Relaxed structures: P21/c Ag2SiS3(001) on Fm-3m PbTe(100)

1 cell of Ag2SiS3(001) on 2 of PbTe(100), with [010] along [001]; the film is strained by −1.2% and −1.6% in the plane and +2.0% along its normal. The learned potential PET-MAD placed the film on the substrate, for up to three pairs of terminations. DFT then relaxed up to 6 Å on each side of the interface, with the rest of the substrate held and the rest of the film rigid, and the same atoms of each slab alone.

The interface (16 Ag, 14 Pb, 24 S, 8 Si and 14 Te atoms), relaxed in r2SCAN+rVV10:
76
Lattice="4.6017 4.6017 0 -4.6017 4.6017 0 0 0 57.6" pbc="T T F"
Te 2.296 2.303 6.844
Te 2.296 6.905 6.844
Pb -0.006 0.011 6.994
Pb -0.006 4.613 6.994
Pb -2.298 2.302 9.966
Pb -2.298 6.903 9.966
Te 0 4.597 10.066
Te 0 9.199 10.066
Pb 0 0 13.359
Te -2.301 2.301 13.359
Te 2.301 2.301 13.359
Pb 0 4.602 13.359
Te 0 0 16.613
Pb -2.301 2.301 16.613
Pb 2.301 2.301 16.613
Te 0 4.602 16.613
Pb 0 0 19.867
Te -2.301 2.301 19.867
Te 2.301 2.301 19.867
Pb 0 4.602 19.867
Pb 2.318 2.376 23.132
Te -4.566 4.611 23.11
Te -0.004 4.596 23.114
Pb 2.282 6.885 23.145
Pb -0.084 4.494 26.321
Pb -4.491 4.699 26.33
Te -2.236 6.873 26.334
Te 2.348 6.83 26.431
Ag 2.262 3.896 28.62
Ag 1.666 6.735 29.219
S 0.065 8.755 29.306
S -0.072 4.792 29.356
S 1.825 2.166 30.805
Si 0.221 0.712 31.039
Si 0.2 3.606 31.066
S -1.406 2.14 31.252
Ag -0.823 6.761 32.375
S -4.117 4.236 32.816
S 0.459 4.66 32.845
Ag -1.821 4.485 34.026
Ag 2.726 4.549 33.989
S -1.69 2.233 35.211
S -2.159 6.849 35.167
Ag 0.392 0.921 35.693
S 0.379 4.962 36.644
Si -1.066 6.554 36.931
Si 1.806 6.574 36.966
S 0.361 8.167 37.248
Ag 0.349 3.012 38.206
S -2.175 6.298 38.684
S 2.898 6.286 38.731
Ag -2.045 4.045 39.872
Ag 2.612 3.981 39.907
S 0.255 4.325 41.046
S 0.27 8.455 41.089
Ag 1.585 6.38 41.571
S -2.461 6.405 42.525
Si 0.524 3.231 42.814
Si -4.049 4.96 42.839
S -1.064 1.785 43.131
Ag -0.512 6.409 44.088
S -3.779 3.864 44.605
S 0.805 4.335 44.566
Ag 3.067 4.208 45.747
Ag -1.48 4.144 45.784
S -1.341 1.893 46.952
S -1.8 6.516 46.995
Ag -3.862 5.168 47.323
S 0.74 4.646 48.429
Si 2.184 6.232 48.732
Si -0.681 6.254 48.758
S 0.748 7.867 48.935
Ag 0.773 2.435 49.73
S -1.379 1.387 50.535
S -1.668 6.161 50.601
Ag -1.619 3.785 50.751

The strained slab of P21/c Ag2SiS3(001) alone (16 Ag, 24 S and 8 Si atoms), relaxed in r2SCAN+rVV10:
48
Lattice="4.6017 4.6017 0 -4.6017 4.6017 0 0 0 35.84" pbc="T T F"
Ag 2.332 4.429 7.03
S 0.108 8.944 7.216
S -0.076 4.665 7.29
Ag 1.025 6.799 8.075
S 1.826 2.175 8.867
Si 0.214 0.732 9.058
Si 0.2 3.619 9.086
S -1.387 2.166 9.396
Ag -0.879 6.77 10.47
S -4.116 4.222 10.828
S 0.467 4.698 10.864
Ag 2.722 4.543 12.019
Ag -1.825 4.479 12.056
S -1.694 2.227 13.241
S -2.163 6.842 13.196
Ag 0.388 0.915 13.723
S 0.375 4.956 14.674
Si -1.07 6.548 14.961
Si 1.802 6.568 14.996
S 0.356 8.161 15.278
Ag 0.345 3.006 16.236
S -2.179 6.291 16.713
S 2.894 6.28 16.761
Ag -2.049 4.039 17.902
Ag 2.608 3.975 17.936
S 0.251 4.319 19.076
S 0.266 8.449 19.118
Ag 1.581 6.374 19.6
S -2.465 6.399 20.555
Si 0.52 3.225 20.844
Si -4.053 4.954 20.869
S -1.068 1.779 21.161
Ag -0.516 6.403 22.117
S -3.782 3.858 22.635
S 0.802 4.329 22.596
Ag -1.484 4.138 23.814
Ag 3.063 4.202 23.777
S -1.345 1.886 24.981
S -1.803 6.51 25.024
Ag -3.866 5.162 25.353
S 0.736 4.64 26.459
Si -0.685 6.248 26.788
Si 2.18 6.226 26.761
S 0.744 7.861 26.964
Ag 0.769 2.428 27.76
S 3.219 5.982 28.565
S -1.672 6.155 28.631
Ag -1.623 3.779 28.781

The interface (16 Ag, 14 Pb, 24 S, 8 Si and 14 Te atoms), relaxed in r2SCAN+rVV10:
76
Lattice="4.6017 4.6017 0 -4.6017 4.6017 0 0 0 57.6" pbc="T T F"
Te 2.296 2.303 6.848
Te 2.296 6.905 6.848
Pb -0.006 0.011 6.998
Pb -0.006 4.613 6.998
Pb -2.298 2.302 9.97
Pb -2.298 6.903 9.97
Te 0 4.597 10.07
Te 0 9.199 10.07
Pb 0 0 13.363
Te -2.301 2.301 13.363
Te 2.301 2.301 13.363
Pb 0 4.602 13.363
Te 0 0 16.617
Pb -2.301 2.301 16.617
Pb 2.301 2.301 16.617
Te 0 4.602 16.617
Pb 0 0 19.871
Te -2.301 2.301 19.871
Te 2.301 2.301 19.871
Pb 0 4.602 19.871
Pb 2.278 2.306 23.149
Te -4.571 4.581 23.108
Te -0.009 4.595 23.123
Pb 2.312 6.816 23.136
Te -2.245 2.31 26.339
Pb -0.093 4.684 26.331
Pb 0.103 9.083 26.329
Te 2.342 2.353 26.435
Ag 2.243 5.288 28.627
Ag 1.658 2.438 29.221
S 0.053 0.422 29.289
S -0.078 4.384 29.383
S 1.815 7.021 30.81
Si 0.21 8.478 31.032
Si 0.192 5.584 31.083
S -1.416 7.045 31.256
Ag -0.835 2.43 32.381
S -4.141 4.939 32.811
S 0.463 4.513 32.859
Ag -1.884 4.83 33.992
Ag 2.772 4.766 34.029
S -2.168 2.528 35.17
S -1.699 7.116 35.215
Ag 0.383 5.804 35.697
S 0.37 0.641 36.647
Si -1.075 2.234 36.934
Si 1.797 2.253 36.97
S 0.352 3.846 37.252
Ag 0.34 7.895 38.209
S -1.712 6.567 38.735
S 2.418 6.579 38.687
Ag -1.999 4.262 39.91
Ag 2.548 4.326 39.876
S -4.356 4.606 41.05
S 0.262 4.135 41.092
Ag 1.576 2.06 41.574
S 2.132 6.686 42.529
Si 0.544 5.241 42.843
Si 0.516 8.114 42.817
S -1.073 6.668 43.134
Ag -0.521 2.089 44.091
S 0.814 4.145 44.608
S -3.805 4.616 44.57
Ag 3.113 4.425 45.788
Ag -1.543 4.489 45.751
S -1.82 2.192 46.93
S -1.353 6.78 47.02
Ag 0.732 5.44 47.324
S -3.9 4.923 48.422
Si -0.735 1.912 48.706
Si -2.472 6.524 48.781
S 0.698 3.54 48.94
Ag 0.63 7.312 49.721
S 2.787 6.258 50.484
S -1.516 6.423 50.641
Ag -1.563 4.047 50.746

The strained slab of P21/c Ag2SiS3(001) alone (16 Ag, 24 S and 8 Si atoms), relaxed in r2SCAN+rVV10:
48
Lattice="4.6017 4.6017 0 -4.6017 4.6017 0 0 0 35.84" pbc="T T F"
Ag 2.309 4.721 7.039
S 0.088 0.199 7.187
S -0.093 4.474 7.333
Ag 1.012 2.333 8.08
S 1.812 6.987 8.868
Si 0.198 8.434 9.041
Si 0.19 5.547 9.112
S -1.4 6.994 9.402
Ag -0.894 2.409 10.472
S -4.144 4.938 10.808
S 0.473 4.458 10.891
Ag -1.891 4.798 12.02
Ag 2.765 4.734 12.057
S -2.175 2.496 13.198
S -1.706 7.084 13.242
Ag 0.376 5.772 13.724
S 0.363 0.609 14.675
Si -1.082 2.201 14.962
Si 1.79 2.221 14.997
S 0.345 3.814 15.279
Ag 0.333 7.863 16.237
S 2.411 6.546 16.715
S -1.719 6.535 16.762
Ag -2.006 4.23 17.937
Ag 2.54 4.294 17.903
S 0.254 4.102 19.119
S -4.363 4.574 19.077
Ag 1.569 2.027 19.602
S 2.125 6.654 20.556
Si 0.508 8.082 20.845
Si 0.537 5.209 20.87
S -1.08 6.635 21.162
Ag -0.528 2.056 22.119
S 0.807 4.113 22.636
S -3.812 4.584 22.597
Ag 3.106 4.393 23.815
Ag -1.551 4.457 23.778
S -1.827 2.16 24.957
S -1.36 6.747 25.047
Ag 0.725 5.407 25.351
S -3.907 4.891 26.449
Si -0.743 1.88 26.734
Si -2.479 6.491 26.808
S 0.691 3.508 26.967
Ag 0.623 7.28 27.748
S 2.78 6.226 28.511
S -1.523 6.391 28.669
Ag -1.57 4.015 28.773
